Relaxed structures from a DFT study of O at the Σ5 (001) twist grain boundary in bcc Mo

They can include metastable forms and reference structures, such as a clean host or a free molecule. Learned potentials proposed many of the starting structures, and made any amorphous part.

A periodic cell (Mo164O), relaxed in r2SCAN with the first 32 atoms held:
165
Lattice="9.9636 0 0 0 9.9636 0 -1.9842 1.9842 26.1971" pbc="T T T"
Mo 8.542 0.077 0
Mo 5.398 1.915 0
Mo 3.56 5.059 0
Mo 0.416 6.897 0
Mo 2.547 2.244 0.391
Mo 6.412 4.729 0.389
Mo 7.529 7.226 0.391
Mo 1.431 9.711 0.389
Mo 3.637 0.346 1.726
Mo 0.344 1.646 1.73
Mo 8.619 5.328 1.726
Mo 5.326 6.629 1.73
Mo 7.367 2.426 1.924
Mo 4.48 3.487 1.946
Mo 1.596 4.55 1.923
Mo 2.384 7.408 1.924
Mo 9.462 8.469 1.946
Mo 6.578 9.532 1.923
Mo 4.986 2.981 24.251
Mo 1.066 5.079 24.274
Mo 3.925 5.868 24.273
Mo 0.004 7.963 24.251
Mo 6.049 10.062 24.274
Mo -1.057 10.85 24.273
Mo 1.845 2.138 24.471
Mo -1.837 3.827 24.467
Mo 6.827 7.12 24.471
Mo 3.145 8.81 24.467
Mo 6.228 4.914 25.808
Mo -1.239 6.03 25.807
Mo 1.246 9.896 25.808
Mo 3.743 11.012 25.807
Mo 8.49 0.499 3.418
Mo 5.458 1.497 3.403
Mo 2.481 2.455 3.391
Mo 9.462 3.49 3.404
Mo 6.48 4.528 3.393
Mo 3.503 5.486 3.41
Mo 0.469 6.482 3.409
Mo 7.464 7.443 3.402
Mo 4.482 8.473 3.401
Mo 1.497 9.503 3.394
Mo 3.483 0.495 4.935
Mo 0.486 1.511 4.94
Mo 4.481 3.495 4.948
Mo 8.466 5.481 4.945
Mo 5.473 6.495 4.937
Mo 7.466 2.498 4.976
Mo 1.489 4.493 4.986
Mo 2.48 7.485 4.98
Mo 9.463 8.475 5.004
Mo 6.481 9.466 4.992
Mo 5.474 1.504 6.52
Mo 2.477 2.503 6.532
Mo 9.461 3.496 6.542
Mo 6.474 4.504 6.535
Mo 3.48 5.496 6.54
Mo 0.488 6.49 6.54
Mo 4.482 8.481 6.533
Mo 1.482 9.481 6.531
Mo 8.466 0.503 6.559
Mo 7.471 7.482 6.553
Mo 4.472 3.499 7.954
Mo 0.492 1.515 8.098
Mo 7.476 2.509 8.102
Mo 1.475 4.508 8.145
Mo 8.441 5.494 8.119
Mo 5.474 6.5 8.092
Mo 2.492 7.48 8.107
Mo 3.462 10.468 8.085
Mo -0.502 8.475 8.16
Mo 6.472 9.494 8.161
Mo 5.461 1.522 9.623
Mo 2.5 2.562 9.733
Mo -0.478 3.501 9.678
Mo 6.402 4.506 9.734
Mo 3.459 5.471 9.735
Mo 0.495 6.484 9.655
Mo 7.486 7.539 9.713
Mo 4.503 8.506 9.658
Mo 1.474 9.482 9.66
Mo 8.453 10.44 9.717
O 4.442 3.528 10.031
Mo 0.529 1.517 11.133
Mo 7.613 2.572 11.192
Mo 8.331 5.398 11.17
Mo 5.503 6.592 11.155
Mo 2.614 7.568 11.162
Mo 3.357 10.359 11.224
Mo 1.279 4.703 11.437
Mo -0.256 8.26 11.395
Mo 6.207 9.758 11.428
Mo 4.974 2.797 11.949
Mo 3.614 5.189 12.647
Mo 8.572 10.157 12.639
Mo 2.444 2.785 12.698
Mo 7.432 7.757 12.696
Mo -0.264 2.971 13.228
Mo 6.265 4.97 13.164
Mo 4.64 7.951 13.187
Mo 1.334 9.977 13.203
Mo -0.793 5.923 13.488
Mo 1.804 7.008 13.47
Mo 6.903 1.971 13.593
Mo 4.18 10.827 13.569
Mo 1.119 4.862 14.838
Mo -0.11 8.061 14.833
Mo 4.908 3.066 14.938
Mo 6.13 9.802 14.882
Mo 1.97 1.893 15.048
Mo 7.983 3.974 15.027
Mo 4.037 6.019 15.011
Mo 6.922 6.873 15.035
Mo 2.996 8.934 15.041
Mo -0.921 11.007 15.044
Mo 0.007 2.994 16.523
Mo 2.997 3.967 16.512
Mo 5.993 4.943 16.527
Mo -0.956 5.958 16.514
Mo 1.967 6.954 16.509
Mo 4.983 7.955 16.527
Mo 7.989 8.939 16.524
Mo 1.014 9.926 16.528
Mo 6.965 1.969 16.56
Mo 4.031 10.939 16.551
Mo 2.003 1.973 18.11
Mo 4.985 2.975 18.083
Mo 7.983 3.969 18.109
Mo 1.014 4.965 18.06
Mo 3.997 5.96 18.092
Mo 6.985 6.952 18.108
Mo 0.002 7.953 18.055
Mo 2.998 8.944 18.111
Mo 5.998 9.943 18.071
Mo -0.98 10.944 18.106
Mo 1.997 6.959 19.65
Mo 6.984 1.978 19.668
Mo 0.008 2.975 19.663
Mo 2.996 3.968 19.655
Mo 5.992 4.964 19.667
Mo -0.985 5.963 19.659
Mo 4.989 7.954 19.666
Mo 7.981 8.946 19.658
Mo 1.011 9.945 19.669
Mo 3.995 10.944 19.67
Mo 4.989 2.977 21.21
Mo 1.005 4.973 21.211
Mo 3.992 5.962 21.216
Mo 0.008 7.957 21.201
Mo 5.986 9.953 21.214
Mo -0.989 10.943 21.222
Mo 1.992 1.981 21.26
Mo 7.99 3.971 21.261
Mo 6.973 6.962 21.261
Mo 3.007 8.951 21.26
Mo 6.979 2.003 22.79
Mo 0.007 2.979 22.796
Mo 2.998 3.953 22.791
Mo 6.024 4.976 22.808
Mo -1.026 5.963 22.802
Mo 1.997 6.984 22.785
Mo 4.988 7.959 22.797
Mo 7.98 8.935 22.791
Mo 1.042 9.958 22.808
Mo 3.954 10.942 22.806

A periodic cell (Mo164O), relaxed in r2SCAN with the first 32 atoms held:
165
Lattice="9.9636 0 0 0 9.9636 0 -1.9842 1.9842 26.1971" pbc="T T T"
Mo 8.542 0.077 0
Mo 5.398 1.915 0
Mo 3.56 5.059 0
Mo 0.416 6.897 0
Mo 2.547 2.244 0.391
Mo 6.412 4.729 0.389
Mo 7.529 7.226 0.391
Mo 1.431 9.711 0.389
Mo 3.637 0.346 1.726
Mo 0.344 1.646 1.73
Mo 8.619 5.328 1.726
Mo 5.326 6.629 1.73
Mo 7.367 2.426 1.924
Mo 4.48 3.487 1.946
Mo 1.596 4.55 1.923
Mo 2.384 7.408 1.924
Mo 9.462 8.469 1.946
Mo 6.578 9.532 1.923
Mo 4.986 2.981 24.251
Mo 1.066 5.079 24.274
Mo 3.925 5.868 24.273
Mo 0.004 7.963 24.251
Mo 6.049 10.062 24.274
Mo -1.057 10.85 24.273
Mo 1.845 2.138 24.471
Mo -1.837 3.827 24.467
Mo 6.827 7.12 24.471
Mo 3.145 8.81 24.467
Mo 6.228 4.914 25.808
Mo -1.239 6.03 25.807
Mo 1.246 9.896 25.808
Mo 3.743 11.012 25.807
Mo 8.492 0.493 3.408
Mo 5.454 1.495 3.404
Mo 2.48 2.447 3.398
Mo 9.465 3.486 3.405
Mo 6.479 4.517 3.39
Mo 3.506 5.468 3.418
Mo 0.479 6.474 3.41
Mo 7.468 7.424 3.392
Mo 4.478 8.46 3.404
Mo 1.499 9.497 3.392
Mo 3.489 0.477 4.936
Mo 0.502 1.498 4.941
Mo 8.474 5.456 4.94
Mo 5.476 6.476 4.937
Mo 6.483 9.452 4.938
Mo 7.471 2.481 4.975
Mo 4.481 3.482 4.999
Mo 1.5 4.474 4.996
Mo 2.487 7.457 4.987
Mo 9.473 8.458 4.993
Mo 5.476 1.483 6.52
Mo -0.489 3.472 6.536
Mo 6.473 4.472 6.528
Mo 0.498 6.46 6.541
Mo 7.477 7.45 6.533
Mo 4.482 8.447 6.539
Mo 1.496 9.457 6.537
Mo 8.482 10.442 6.538
Mo 2.493 2.478 6.551
Mo 3.488 5.462 6.559
Mo 6.488 9.448 7.951
Mo 0.497 1.473 8.098
Mo 7.493 2.479 8.092
Mo 8.462 5.469 8.101
Mo 5.479 6.451 8.092
Mo 2.514 7.455 8.124
Mo -0.481 8.439 8.148
Mo 3.479 10.44 8.094
Mo 4.486 3.452 8.164
Mo 1.496 4.472 8.157
Mo 5.492 1.466 9.622
Mo 2.502 2.507 9.714
Mo -0.48 3.467 9.665
Mo 6.455 4.443 9.653
Mo 3.47 5.408 9.715
Mo 0.496 6.466 9.656
Mo 7.495 7.476 9.731
Mo 4.558 8.443 9.741
Mo 1.472 9.447 9.671
Mo 8.454 10.385 9.736
O 6.513 9.417 10.031
Mo 0.467 1.47 11.134
Mo 7.601 2.587 11.22
Mo 8.342 5.379 11.165
Mo 5.456 6.355 11.156
Mo 2.623 7.546 11.161
Mo 3.34 10.376 11.196
Mo 4.752 3.19 11.425
Mo 1.251 4.689 11.398
Mo -0.284 8.247 11.436
Mo 5.981 10.153 11.949
Mo 2.389 2.795 12.639
Mo 7.344 7.76 12.646
Mo 3.526 5.195 12.699
Mo 8.516 10.165 12.699
Mo -0.333 2.974 13.198
Mo 6.324 4.998 13.191
Mo 4.699 7.978 13.158
Mo 1.269 9.978 13.227
Mo -0.802 5.944 13.472
Mo 1.797 7.03 13.487
Mo 6.788 2.122 13.566
Mo 4.064 10.98 13.595
Mo 1.112 4.885 14.828
Mo -0.117 8.085 14.841
Mo 4.84 3.144 14.886
Mo 6.059 9.881 14.936
Mo 1.925 1.938 15.043
Mo 7.973 4.016 15.04
Mo 4.045 6.074 15.035
Mo 6.93 6.928 15.011
Mo 2.985 8.975 15.029
Mo -0.965 11.052 15.047
Mo 6.937 2.007 16.547
Mo -0.011 3.02 16.522
Mo 2.978 4.007 16.523
Mo 5.984 4.991 16.532
Mo -0.964 5.992 16.514
Mo 1.958 6.988 16.508
Mo 4.974 8.003 16.522
Mo 7.97 8.977 16.512
Mo 0.996 9.953 16.528
Mo 4.002 10.977 16.565
Mo 1.987 1.999 18.113
Mo 4.968 3.005 18.068
Mo 7.969 3.998 18.111
Mo 1.001 4.994 18.057
Mo 3.984 5.991 18.1
Mo 6.972 6.984 18.1
Mo -0.011 7.982 18.058
Mo 2.984 8.973 18.11
Mo 5.981 9.972 18.087
Mo -0.997 10.97 18.102
Mo 6.97 2.001 19.662
Mo -0.004 2.998 19.663
Mo 2.986 3.992 19.657
Mo 5.981 4.988 19.671
Mo -0.997 5.985 19.658
Mo 1.986 6.983 19.65
Mo 4.978 7.978 19.662
Mo 7.971 8.968 19.655
Mo 0.999 9.968 19.669
Mo 3.982 10.967 19.677
Mo 4.983 2.995 21.206
Mo 0.996 4.99 21.208
Mo 3.984 5.977 21.22
Mo 0 7.974 21.203
Mo 5.979 9.97 21.217
Mo -0.997 10.959 21.22
Mo 1.984 1.996 21.262
Mo 7.983 3.985 21.261
Mo 6.966 6.977 21.257
Mo 3 8.966 21.261
Mo 6.975 2.012 22.789
Mo 0.003 2.988 22.796
Mo 2.994 3.961 22.791
Mo 6.019 4.987 22.808
Mo -1.031 5.972 22.802
Mo 1.992 6.992 22.786
Mo 4.984 7.969 22.796
Mo 7.977 8.944 22.791
Mo 1.037 9.967 22.808
Mo 3.949 10.952 22.807

A periodic cell (Mo164O), relaxed in r2SCAN with the first 32 atoms held:
165
Lattice="9.9636 0 0 0 9.9636 0 -1.9842 1.9842 26.1971" pbc="T T T"
Mo 8.542 0.077 0
Mo 5.398 1.915 0
Mo 3.56 5.059 0
Mo 0.416 6.897 0
Mo 2.547 2.244 0.391
Mo 6.412 4.729 0.389
Mo 7.529 7.226 0.391
Mo 1.431 9.711 0.389
Mo 3.637 0.346 1.726
Mo 0.344 1.646 1.73
Mo 8.619 5.328 1.726
Mo 5.326 6.629 1.73
Mo 7.367 2.426 1.924
Mo 4.48 3.487 1.946
Mo 1.596 4.55 1.923
Mo 2.384 7.408 1.924
Mo 9.462 8.469 1.946
Mo 6.578 9.532 1.923
Mo 4.986 2.981 24.251
Mo 1.066 5.079 24.274
Mo 3.925 5.868 24.273
Mo 0.004 7.963 24.251
Mo 6.049 10.062 24.274
Mo -1.057 10.85 24.273
Mo 1.845 2.138 24.471
Mo -1.837 3.827 24.467
Mo 6.827 7.12 24.471
Mo 3.145 8.81 24.467
Mo 6.228 4.914 25.808
Mo -1.239 6.03 25.807
Mo 1.246 9.896 25.808
Mo 3.743 11.012 25.807
Mo 8.486 0.493 3.414
Mo 5.454 1.494 3.404
Mo 2.48 2.45 3.392
Mo 9.46 3.485 3.403
Mo 6.477 4.521 3.388
Mo 3.503 5.477 3.411
Mo 0.471 6.477 3.409
Mo 7.462 7.435 3.396
Mo 4.479 8.466 3.402
Mo 1.496 9.501 3.392
Mo 3.481 0.484 4.936
Mo 0.488 1.502 4.934
Mo 8.465 5.467 4.933
Mo 5.471 6.483 4.937
Mo 7.463 2.486 4.975
Mo 4.478 3.482 4.975
Mo 1.492 4.481 4.982
Mo 2.482 7.47 4.977
Mo 9.461 8.464 4.995
Mo 6.474 9.459 4.982
Mo 5.471 1.486 6.533
Mo 2.479 2.482 6.531
Mo 9.46 3.482 6.533
Mo 6.467 4.486 6.521
Mo 3.478 5.475 6.541
Mo 0.484 6.472 6.541
Mo 7.465 7.471 6.54
Mo 4.478 8.462 6.533
Mo 1.483 9.459 6.532
Mo 8.467 10.452 6.546
Mo 0.479 1.485 8.082
Mo 7.466 2.484 8.091
Mo 4.475 3.473 8.075
Mo 1.485 4.485 8.137
Mo 8.461 5.479 8.087
Mo 5.468 6.471 8.09
Mo 2.484 7.469 8.101
Mo -0.507 8.452 8.145
Mo 6.467 9.462 8.137
Mo 3.469 10.453 8.086
Mo 6.454 4.485 9.637
Mo 5.468 1.487 9.653
Mo 2.475 2.512 9.673
Mo -0.497 3.48 9.671
Mo 3.481 5.431 9.684
Mo 0.49 6.471 9.67
Mo 7.467 7.5 9.686
Mo 4.497 8.45 9.676
Mo 1.462 9.454 9.664
Mo 8.445 10.411 9.687
Mo 0.466 1.47 11.138
Mo 4.579 3.362 11.111
Mo 7.55 2.549 11.164
Mo 8.356 5.41 11.175
Mo 5.469 6.46 11.179
Mo 2.588 7.51 11.178
Mo 3.358 10.371 11.162
Mo 1.325 4.658 11.358
Mo -0.365 8.303 11.363
Mo 6.324 9.606 11.364
Mo 2.27 2.689 12.688
Mo 7.389 7.708 12.709
Mo 8.528 10.209 12.711
Mo 3.572 5.226 12.766
Mo 4.504 8.113 13.045
Mo 1.47 9.821 13.043
Mo -0.454 3.076 13.101
O 4.235 3.188 13.105
Mo 6.532 4.863 13.054
Mo 6.798 2.002 13.503
Mo -0.729 5.919 13.49
Mo 1.751 7.029 13.51
Mo 4.22 10.938 13.507
Mo 1.16 4.819 14.836
Mo -0.145 8.134 14.83
Mo 6.119 9.804 14.818
Mo 1.895 1.873 15.034
Mo 4.059 6.112 15.027
Mo 6.926 6.867 15.028
Mo -0.922 11.061 15.036
Mo 4.915 3.105 15.061
Mo 7.997 3.992 15.069
Mo 3.007 8.994 15.055
Mo 6.954 1.991 16.532
Mo 0.01 3.013 16.532
Mo 3.011 3.988 16.541
Mo 5.998 4.974 16.548
Mo -0.942 5.988 16.51
Mo 1.968 6.97 16.502
Mo 4.994 7.996 16.521
Mo 7.984 8.965 16.515
Mo 1.008 9.942 16.535
Mo 4.04 10.975 16.526
Mo 0.004 7.972 18.047
Mo 2.005 1.986 18.108
Mo 4.991 2.992 18.115
Mo 7.989 3.986 18.122
Mo 1.02 4.983 18.057
Mo 4.002 5.984 18.104
Mo 6.993 6.975 18.109
Mo 2.999 8.961 18.113
Mo 6.001 9.963 18.057
Mo -0.98 10.959 18.1
Mo 2.002 6.98 19.648
Mo 6.987 1.991 19.66
Mo 0.013 2.989 19.666
Mo 3 3.984 19.664
Mo 5.996 4.981 19.673
Mo -0.981 5.978 19.66
Mo 4.994 7.973 19.663
Mo 7.984 8.959 19.655
Mo 1.008 9.959 19.667
Mo 3.996 10.956 19.667
Mo 4.991 2.988 21.22
Mo 1.004 4.985 21.212
Mo 3.993 5.973 21.221
Mo 0.009 7.969 21.2
Mo 5.987 9.965 21.211
Mo -0.987 10.953 21.222
Mo 1.992 1.991 21.26
Mo 7.992 3.979 21.264
Mo 6.975 6.973 21.262
Mo 3.009 8.961 21.263
Mo 6.981 2.008 22.788
Mo 0.008 2.985 22.797
Mo 2.998 3.959 22.792
Mo 6.024 4.984 22.808
Mo -1.024 5.968 22.802
Mo 1.998 6.992 22.783
Mo 4.989 7.967 22.796
Mo 7.981 8.939 22.788
Mo 1.041 9.965 22.806
Mo 3.954 10.949 22.806

A periodic cell (Mo164O), relaxed in r2SCAN with the first 32 atoms held:
165
Lattice="9.9636 0 0 0 9.9636 0 -1.9842 1.9842 26.1971" pbc="T T T"
Mo 8.542 0.077 0
Mo 5.398 1.915 0
Mo 3.56 5.059 0
Mo 0.416 6.897 0
Mo 2.547 2.244 0.391
Mo 6.412 4.729 0.389
Mo 7.529 7.226 0.391
Mo 1.431 9.711 0.389
Mo 3.637 0.346 1.726
Mo 0.344 1.646 1.73
Mo 8.619 5.328 1.726
Mo 5.326 6.629 1.73
Mo 7.367 2.426 1.924
Mo 4.48 3.487 1.946
Mo 1.596 4.55 1.923
Mo 2.384 7.408 1.924
Mo 9.462 8.469 1.946
Mo 6.578 9.532 1.923
Mo 4.986 2.981 24.251
Mo 1.066 5.079 24.274
Mo 3.925 5.868 24.273
Mo 0.004 7.963 24.251
Mo 6.049 10.062 24.274
Mo -1.057 10.85 24.273
Mo 1.845 2.138 24.471
Mo -1.837 3.827 24.467
Mo 6.827 7.12 24.471
Mo 3.145 8.81 24.467
Mo 6.228 4.914 25.808
Mo -1.239 6.03 25.807
Mo 1.246 9.896 25.808
Mo 3.743 11.012 25.807
Mo 8.493 0.495 3.407
Mo 5.46 1.498 3.407
Mo 2.489 2.452 3.395
Mo 9.467 3.486 3.403
Mo 6.482 4.521 3.389
Mo 3.51 5.475 3.414
Mo 0.479 6.478 3.406
Mo 7.47 7.432 3.393
Mo 4.485 8.466 3.4
Mo 1.504 9.502 3.389
Mo 3.495 0.486 4.937
Mo 0.504 1.504 4.931
Mo 8.477 5.468 4.935
Mo 5.483 6.484 4.938
Mo 7.476 2.489 4.977
Mo 4.492 3.486 4.993
Mo 1.506 4.481 4.987
Mo 2.495 7.47 4.978
Mo 9.476 8.466 4.989
Mo 6.488 9.463 4.97
Mo 5.486 1.493 6.538
Mo 2.5 2.488 6.541
Mo -0.485 3.486 6.532
Mo 6.483 4.483 6.528
Mo 3.502 5.47 6.549
Mo 0.509 6.472 6.53
Mo 7.486 7.464 6.529
Mo 4.5 8.462 6.529
Mo 1.506 9.467 6.524
Mo 8.485 10.457 6.534
Mo 0.517 1.499 8.074
Mo 7.488 2.486 8.097
Mo 4.498 3.473 8.146
Mo 1.508 4.492 8.144
Mo 8.472 5.47 8.088
Mo 5.493 6.47 8.092
Mo 2.514 7.471 8.099
Mo -0.477 8.456 8.129
Mo 6.494 9.464 8.087
Mo 3.502 10.458 8.085
Mo 0.52 6.472 9.638
Mo 5.498 1.487 9.672
Mo 2.508 2.537 9.692
Mo -0.472 3.484 9.661
Mo 6.465 4.477 9.671
Mo 3.502 5.445 9.702
Mo 7.502 7.495 9.662
Mo 4.531 8.463 9.661
Mo 1.496 9.47 9.656
Mo 8.486 10.419 9.659
Mo 0.502 1.516 11.122
Mo 3.365 10.417 11.133
Mo 7.595 2.545 11.18
Mo 8.383 5.396 11.165
Mo 5.501 6.466 11.171
Mo 2.632 7.559 11.178
Mo 6.44 9.54 11.159
Mo 4.632 3.332 11.358
Mo 1.32 4.701 11.378
Mo -0.281 8.263 11.351
Mo 2.368 2.795 12.674
Mo 3.584 5.25 12.705
Mo 7.521 7.638 12.707
Mo 8.658 10.171 12.665
Mo 4.577 8.132 13.04
Mo -0.478 3.05 13.113
Mo 6.461 4.802 13.057
O 5.766 9.975 13.077
Mo 1.304 9.974 13.194
Mo 6.682 1.966 13.441
Mo -0.74 5.887 13.509
Mo 1.779 7.06 13.485
Mo 4.017 10.969 13.523
Mo 4.83 3.155 14.835
Mo 1.156 4.84 14.83
Mo -0.152 8.101 14.836
Mo 1.883 1.925 15.048
Mo 7.949 3.956 15.05
Mo 4.062 6.113 15.005
Mo 6.899 6.862 15.015
Mo -0.987 11.045 15.022
Mo 2.947 8.963 15.056
Mo 6.043 9.854 15.093
Mo 6.914 1.986 16.524
Mo -0.029 3.004 16.522
Mo 2.976 3.989 16.518
Mo 5.967 4.964 16.515
Mo -0.972 5.976 16.508
Mo 1.945 6.969 16.507
Mo 4.962 7.984 16.549
Mo 7.955 8.958 16.534
Mo 0.974 9.943 16.534
Mo 3.995 10.965 16.536
Mo 1.974 1.989 18.112
Mo 4.96 2.992 18.057
Mo 7.962 3.985 18.111
Mo 0.994 4.98 18.05
Mo 3.973 5.976 18.092
Mo 6.965 6.965 18.107
Mo -0.017 7.963 18.056
Mo 2.974 8.966 18.118
Mo 5.97 9.959 18.127
Mo -1.009 10.956 18.101
Mo 1.977 6.974 19.649
Mo 6.965 1.992 19.656
Mo -0.005 2.988 19.659
Mo 2.981 3.985 19.654
Mo 5.975 4.976 19.666
Mo -1.002 5.97 19.657
Mo 4.97 7.967 19.671
Mo 7.965 8.955 19.662
Mo 0.989 9.957 19.671
Mo 3.971 10.961 19.671
Mo 4.978 2.986 21.204
Mo 0.992 4.981 21.207
Mo 3.981 5.969 21.218
Mo -0.002 7.966 21.206
Mo 5.973 9.964 21.23
Mo -1.001 10.952 21.22
Mo 1.979 1.99 21.263
Mo 7.976 3.979 21.263
Mo 6.962 6.971 21.26
Mo 2.996 8.958 21.264
Mo 6.973 2.01 22.787
Mo 0.001 2.983 22.793
Mo 2.993 3.959 22.788
Mo 6.017 4.982 22.806
Mo -1.035 5.965 22.801
Mo 1.989 6.988 22.784
Mo 4.981 7.963 22.798
Mo 7.975 8.939 22.792
Mo 1.034 9.962 22.807
Mo 3.946 10.95 22.806

A periodic cell (Mo164O), relaxed in r2SCAN with the first 32 atoms held:
165
Lattice="9.9636 0 0 0 9.9636 0 -1.9842 1.9842 26.1971" pbc="T T T"
Mo 8.542 0.077 0
Mo 5.398 1.915 0
Mo 3.56 5.059 0
Mo 0.416 6.897 0
Mo 2.547 2.244 0.391
Mo 6.412 4.729 0.389
Mo 7.529 7.226 0.391
Mo 1.431 9.711 0.389
Mo 3.637 0.346 1.726
Mo 0.344 1.646 1.73
Mo 8.619 5.328 1.726
Mo 5.326 6.629 1.73
Mo 7.367 2.426 1.924
Mo 4.48 3.487 1.946
Mo 1.596 4.55 1.923
Mo 2.384 7.408 1.924
Mo 9.462 8.469 1.946
Mo 6.578 9.532 1.923
Mo 4.986 2.981 24.251
Mo 1.066 5.079 24.274
Mo 3.925 5.868 24.273
Mo 0.004 7.963 24.251
Mo 6.049 10.062 24.274
Mo -1.057 10.85 24.273
Mo 1.845 2.138 24.471
Mo -1.837 3.827 24.467
Mo 6.827 7.12 24.471
Mo 3.145 8.81 24.467
Mo 6.228 4.914 25.808
Mo -1.239 6.03 25.807
Mo 1.246 9.896 25.808
Mo 3.743 11.012 25.807
Mo 8.482 0.487 3.413
Mo 5.45 1.488 3.407
Mo 2.474 2.443 3.39
Mo 9.456 3.478 3.398
Mo 6.474 4.516 3.383
Mo 3.501 5.471 3.412
Mo 0.468 6.47 3.404
Mo 7.461 7.429 3.393
Mo 4.474 8.463 3.401
Mo 1.491 9.494 3.393
Mo 3.474 0.472 4.941
Mo 0.48 1.488 4.938
Mo 8.456 5.455 4.94
Mo 5.464 6.477 4.933
Mo 7.456 2.469 4.977
Mo 4.469 3.469 4.984
Mo 1.483 4.465 4.986
Mo 2.473 7.455 4.979
Mo 9.45 8.449 4.997
Mo 6.468 9.449 4.992
Mo 5.456 1.472 6.54
Mo 2.465 2.467 6.532
Mo 9.45 3.464 6.527
Mo 6.456 4.47 6.495
Mo 3.469 5.458 6.536
Mo 0.477 6.458 6.534
Mo 7.455 7.448 6.548
Mo 4.47 8.448 6.535
Mo 1.47 9.443 6.528
Mo 8.449 10.424 6.552
Mo 0.466 1.467 8.072
Mo 7.451 2.444 8.084
Mo 4.46 3.478 8.089
Mo 1.466 4.461 8.146
Mo 8.441 5.45 8.095
Mo 5.449 6.47 8.071
Mo 2.472 7.423 8.097
Mo 3.445 10.423 8.09
Mo -0.53 8.419 8.154
Mo 6.452 9.451 8.153
Mo 6.448 4.459 9.54
Mo 1.447 9.421 9.639
Mo 5.412 1.501 9.657
Mo 2.445 2.511 9.656
Mo -0.494 3.452 9.656
Mo 3.46 5.403 9.691
Mo 0.45 6.432 9.654
Mo 7.468 7.465 9.726
Mo 4.49 8.447 9.666
Mo 8.437 10.37 9.706
Mo 0.491 1.44 11.13
O 3.911 2.161 11.109
Mo 7.603 2.437 11.109
Mo 5.47 6.463 11.135
Mo 2.568 7.455 11.142
Mo 8.185 5.24 11.26
Mo 3.261 10.178 11.258
Mo 1.203 4.668 11.432
Mo -0.282 8.209 11.419
Mo 6.247 9.627 11.4
Mo 5.217 3.579 11.703
Mo 2.519 2.765 12.6
Mo 3.488 5.239 12.69
Mo 7.411 7.748 12.67
Mo 8.543 10.143 12.705
Mo 4.62 7.983 13.147
Mo -0.229 2.929 13.201
Mo 1.354 9.981 13.222
Mo 6.888 2.124 13.521
Mo 6.198 5.221 13.468
Mo -0.786 5.931 13.471
Mo 1.784 7.064 13.495
Mo 4.284 10.884 13.528
Mo 1.142 4.889 14.82
Mo 6.151 9.868 14.825
Mo 4.921 3.139 14.871
Mo -0.103 8.111 14.854
Mo 1.995 1.96 14.985
Mo 8.024 4.044 15.017
Mo 3.027 9.014 15.033
Mo -0.903 11.069 15.035
Mo 4.04 6.1 15.051
Mo 6.974 6.985 15.109
Mo 6.983 2.031 16.523
Mo 0.037 3.032 16.516
Mo 3.027 4.015 16.501
Mo -0.925 6.004 16.531
Mo 1.986 7.002 16.512
Mo 4.993 8.023 16.542
Mo 8.013 9.003 16.536
Mo 1.041 9.985 16.523
Mo 4.058 11.002 16.518
Mo 6.015 5.004 16.576
Mo 2.023 2.013 18.091
Mo 4.999 3.012 18.064
Mo 7.999 4.005 18.104
Mo 1.035 5.002 18.058
Mo 4.012 6.001 18.104
Mo 7.001 6.994 18.131
Mo 0.019 7.998 18.061
Mo 3.012 8.99 18.108
Mo 6.016 9.991 18.061
Mo -0.964 10.988 18.098
Mo 6.996 2.012 19.654
Mo 0.024 3.006 19.662
Mo 3.012 3.998 19.651
Mo 6.006 4.994 19.683
Mo -0.971 5.993 19.664
Mo 2.01 6.993 19.654
Mo 5.002 7.99 19.668
Mo 7.995 8.983 19.663
Mo 1.026 9.979 19.664
Mo 4.01 10.977 19.664
Mo 4.998 3 21.205
Mo 1.014 4.995 21.21
Mo 3.999 5.984 21.219
Mo 0.018 7.982 21.203
Mo 5.995 9.978 21.21
Mo -0.979 10.966 21.217
Mo 2.001 2.002 21.251
Mo 8 3.989 21.26
Mo 6.981 6.984 21.265
Mo 3.016 8.975 21.26
Mo 6.983 2.014 22.786
Mo 0.012 2.992 22.796
Mo 3.003 3.964 22.79
Mo 6.029 4.988 22.812
Mo -1.021 5.974 22.803
Mo 2.001 6.996 22.788
Mo 4.992 7.973 22.798
Mo 7.985 8.947 22.792
Mo 1.047 9.971 22.807
Mo 3.958 10.956 22.805
